Relaxed structures from a DFT study of an adlayer of Me-amd on Si-terminated MnP-type RhSi(011) (axes b < a < c)

They can include metastable forms and reference structures, such as a clean host or a free molecule. Learned potentials proposed many of the starting structures, and made any amorphous part.

A slab (32 C, 72 H, 16 N, 48 Rh and 48 Si atoms), relaxed in rev-vdW-DF2 with the first 48 atoms held:
216
Lattice="13.2151 0 0 -5.5688 11.9845 0 0 0 27.5" pbc="T T F"
Si 12.645 1.027 6
Si 5.431 1.414 6
Si 7.949 4.023 6
Si 0.735 4.41 6
Si 3.253 7.019 6
Si 9.255 7.406 6
Si -1.443 10.016 6
Si 4.559 10.403 6
Rh 10.353 0.718 6.726
Rh 1.421 2.201 6.726
Rh 5.657 3.714 6.726
Rh 9.94 5.197 6.726
Rh 0.961 6.71 6.726
Rh 5.244 8.194 6.726
Rh -3.735 9.707 6.726
Rh 0.548 11.19 6.726
Rh 3.475 0.243 6.992
Rh 7.711 1.756 6.992
Rh -1.221 3.239 6.992
Rh 3.015 4.752 6.992
Rh 7.298 6.235 6.992
Rh -1.681 7.748 6.992
Rh 2.602 9.231 6.992
Rh 6.838 10.744 6.992
Si 3.701 2.543 7.718
Si 9.702 2.93 7.718
Si -0.995 5.539 7.718
Si 5.006 5.926 7.718
Si 7.524 8.535 7.718
Si 0.31 8.922 7.718
Si 2.828 11.531 7.718
Si -4.386 11.918 7.718
Si 0.161 2.173 8.795
Si 6.162 2.559 8.795
Si 8.68 5.169 8.795
Si 1.466 5.556 8.795
Si 3.984 8.165 8.795
Si -3.23 8.552 8.795
Si -0.712 11.161 8.795
Si 5.289 11.548 8.795
Rh 6.848 0.35 9.521
Rh 11.084 1.863 9.521
Rh 2.152 3.346 9.521
Rh 6.388 4.859 9.521
Rh -2.544 6.343 9.521
Rh 1.692 7.856 9.521
Rh 5.975 9.339 9.521
Rh -3.004 10.852 9.521
Rh 4.24 1.397 9.73
Rh 8.437 2.934 9.731
Rh -0.457 4.396 9.732
Rh 3.739 5.933 9.724
Rh 8.068 7.392 9.726
Rh -0.956 8.923 9.735
Rh 3.363 10.386 9.721
Rh 7.563 11.923 9.73
Si 9.113 0.718 10.496
Si 1.951 1.071 10.494
Si 4.418 3.715 10.487
Si 10.464 4.076 10.497
Si -0.294 6.715 10.508
Si 5.781 7.069 10.47
Si 8.249 9.708 10.5
Si 1.054 10.077 10.496
Si 2.23 6.801 11.643
Si 5.651 0.402 11.682
Si 11.645 0.804 11.671
Si 0.956 3.407 11.663
Si 6.955 3.804 11.668
Si 9.49 6.412 11.688
Si 4.784 9.415 11.652
Si -2.425 9.792 11.698
Rh 3.306 0.178 12.244
Rh 7.728 1.569 12.235
Rh -1.395 3.178 12.236
Rh 3.035 4.571 12.22
Rh 7.126 6.175 12.219
Rh 2.431 9.186 12.193
Rh 6.859 10.56 12.23
Rh -1.653 7.564 12.284
Rh 0.702 1.118 12.446
Rh 4.99 2.606 12.443
Rh 4.508 7.102 12.397
Rh 9.222 4.122 12.458
Rh 0.29 5.6 12.457
Rh 8.805 8.597 12.466
Rh -0.159 10.107 12.493
Rh 4.107 11.596 12.458
Si 9.986 1.906 13.34
Si 2.66 2.385 13.317
Si 5.284 4.917 13.321
Si 6.449 8.354 13.311
Si -2.023 5.351 13.37
Si 0.597 7.887 13.38
Si -4.068 10.892 13.356
Si 1.764 11.376 13.37
H 3.257 8.442 14.201
H 3.302 6.665 14.323
H 4.996 1.217 14.438
H 6.538 2.078 14.44
H -0.507 2.295 14.417
H 7.946 3.568 14.412
H 0.347 4.171 14.381
H 9.051 7.445 14.423
H 12.697 0.532 14.455
H 1.832 5.111 14.501
H 8.068 5.329 14.467
H 4.017 10.258 14.463
H -1.432 10.832 14.501
H 5.596 11.03 14.514
H -2.488 8.049 14.624
C 2.933 7.585 14.825
N 1.488 7.592 14.952
H 7.216 10.552 15.005
C -0.564 1.428 15.099
C 5.781 1.622 15.103
N 10.212 1.649 15.101
N 2.37 2.502 15.081
C 7.944 4.433 15.101
C 1.079 4.578 15.104
N 5.506 4.724 15.091
N -2.301 5.451 15.137
N 6.03 8.41 15.056
N -3.952 10.646 15.128
C 4.831 10.554 15.147
N 1.438 11.488 15.139
H 3.283 0.649 15.2
H 7.208 6.712 15.202
C -3.363 7.655 15.166
H 8.158 1.811 15.282
H -1.304 3.644 15.347
H 3.455 4.953 15.267
H 2.378 9.653 15.38
H -1.219 9.355 15.497
C -1.521 10.417 15.524
H 5.351 2.388 15.743
H 0.559 5.287 15.747
H 0.297 1.427 15.763
H 8.793 4.353 15.776
C 6.658 4.485 15.848
H 3.456 7.674 15.779
C 5.369 9.355 15.846
C 7.97 10.563 15.787
H 4.445 11.288 15.85
C 6.37 0.503 15.883
C 2.839 1.379 15.877
C 11.369 1.441 15.854
C 9.015 1.647 15.927
C 1.703 3.453 15.852
C 4.312 4.8 15.919
C 10.224 6.411 15.88
C 6.663 7.379 15.866
H -3.745 8.405 15.855
C -1.866 4.335 15.965
C 1.877 10.393 15.992
C -2.903 10.562 16.051
C 0.962 7.524 16.231
H -0.814 10.931 16.179
H 2.016 0.919 16.436
H 10.508 3.814 16.433
N -0.311 7.655 16.376
H 7.901 9.656 16.399
H 8.896 0.704 16.473
H 4.169 3.889 16.515
H 5.928 6.827 16.459
H 1.017 9.939 16.502
H 7.806 11.405 16.468
H 3.574 1.702 16.625
H 4.395 5.631 16.639
H 7.356 7.835 16.582
H 9.069 2.431 16.692
H -1.24 4.702 16.788
H 2.552 10.758 16.776
N 11.225 1.284 17.124
N 1.677 3.261 17.125
N 6.505 4.338 17.117
N 9.958 6.129 17.109
N 5.302 9.115 17.111
N 6.318 0.345 17.16
H 2.587 6.478 17.221
N -3.246 10.591 17.294
C 1.925 7.338 17.384
H 2.566 8.221 17.522
H 0.575 5.047 17.65
H 0.098 1.427 17.689
H 5.541 2.299 17.688
H 8.584 4.423 17.713
C -0.842 7.765 17.722
H 9.222 8.082 17.718
H -1.838 8.208 17.663
H 4.609 11.073 17.743
C 12.323 1.092 18.043
C 7.588 4.081 18.039
C 9.279 7.021 18.019
C 5.67 1.269 18.061
C 1.059 4.151 18.071
C 4.756 10.033 18.082
H -1.242 10.58 18.125
H 8.25 6.669 18.197
H -0.958 6.782 18.213
H 12.407 0.027 18.322
H 4.678 0.883 18.349
H 7.65 3.003 18.262
H 1.383 7.166 18.317
H -0.235 8.417 18.374
C -2.313 10.617 18.39
H 3.792 9.658 18.471
H 0.299 3.601 18.651
H 1.821 4.486 18.796
H 5.435 10.057 18.95
H 6.257 1.316 18.992
H 12.091 1.634 18.973
H 7.353 4.577 18.995
H 9.79 6.977 18.996
H -2.496 11.537 18.972
H -2.525 9.782 19.078

A slab (48 Rh and 48 Si atoms), relaxed in rev-vdW-DF2 with the first 48 atoms held:
96
Lattice="13.2151 0 0 -5.5688 11.9845 0 0 0 27.5" pbc="T T F"
Si 12.645 1.027 6
Si 5.431 1.414 6
Si 7.949 4.023 6
Si 0.735 4.41 6
Si 3.253 7.019 6
Si 9.255 7.406 6
Si -1.443 10.016 6
Si 4.559 10.403 6
Rh 10.353 0.718 6.726
Rh 1.421 2.201 6.726
Rh 5.657 3.714 6.726
Rh 9.94 5.197 6.726
Rh 0.961 6.71 6.726
Rh 5.244 8.194 6.726
Rh -3.735 9.707 6.726
Rh 0.548 11.19 6.726
Rh 3.475 0.243 6.992
Rh 7.711 1.756 6.992
Rh -1.221 3.239 6.992
Rh 3.015 4.752 6.992
Rh 7.298 6.235 6.992
Rh -1.681 7.748 6.992
Rh 2.602 9.231 6.992
Rh 6.838 10.744 6.992
Si 3.701 2.543 7.718
Si 9.702 2.93 7.718
Si -0.995 5.539 7.718
Si 5.006 5.926 7.718
Si 7.524 8.535 7.718
Si 0.31 8.922 7.718
Si 2.828 11.531 7.718
Si -4.386 11.918 7.718
Si 0.161 2.173 8.795
Si 6.162 2.559 8.795
Si 8.68 5.169 8.795
Si 1.466 5.556 8.795
Si 3.984 8.165 8.795
Si -3.23 8.552 8.795
Si -0.712 11.161 8.795
Si 5.289 11.548 8.795
Rh 6.848 0.35 9.521
Rh 11.084 1.863 9.521
Rh 2.152 3.346 9.521
Rh 6.388 4.859 9.521
Rh -2.544 6.343 9.521
Rh 1.692 7.856 9.521
Rh 5.975 9.339 9.521
Rh -3.004 10.852 9.521
Rh 4.223 1.395 9.731
Rh 8.441 2.918 9.73
Rh -0.473 4.392 9.731
Rh 3.746 5.916 9.731
Rh 8.046 7.388 9.73
Rh -0.95 8.912 9.732
Rh 3.35 10.384 9.731
Rh 7.569 11.908 9.731
Si 9.125 0.709 10.484
Si 1.93 1.084 10.485
Si 4.429 3.705 10.485
Si 10.449 4.08 10.484
Si -0.266 6.701 10.485
Si 5.753 7.076 10.484
Si 8.253 9.697 10.484
Si 1.058 10.073 10.484
Si 5.622 0.475 11.663
Si 11.713 0.804 11.662
Si 0.926 3.47 11.663
Si 7.017 3.8 11.663
Si 9.445 6.466 11.662
Si 2.321 6.796 11.663
Si 4.749 9.463 11.663
Si -2.376 9.792 11.664
Rh 3.321 0.178 12.267
Rh 7.718 1.59 12.268
Rh -1.375 3.174 12.267
Rh 3.021 4.585 12.267
Rh 7.145 6.17 12.268
Rh -1.676 7.58 12.268
Rh 2.449 9.166 12.268
Rh 6.845 10.578 12.267
Rh 0.723 1.178 12.507
Rh 5.022 2.65 12.507
Rh 9.243 4.175 12.506
Rh 0.326 5.646 12.506
Rh 4.546 7.17 12.506
Rh 8.846 8.642 12.507
Rh -0.15 10.166 12.505
Rh 4.15 11.639 12.506
Si 9.945 1.96 13.044
Si 2.72 2.354 13.045
Si 5.248 4.956 13.045
Si -1.977 5.352 13.045
Si 0.552 7.953 13.044
Si 6.542 8.346 13.045
Si -4.144 10.948 13.045
Si 1.847 11.342 13.044
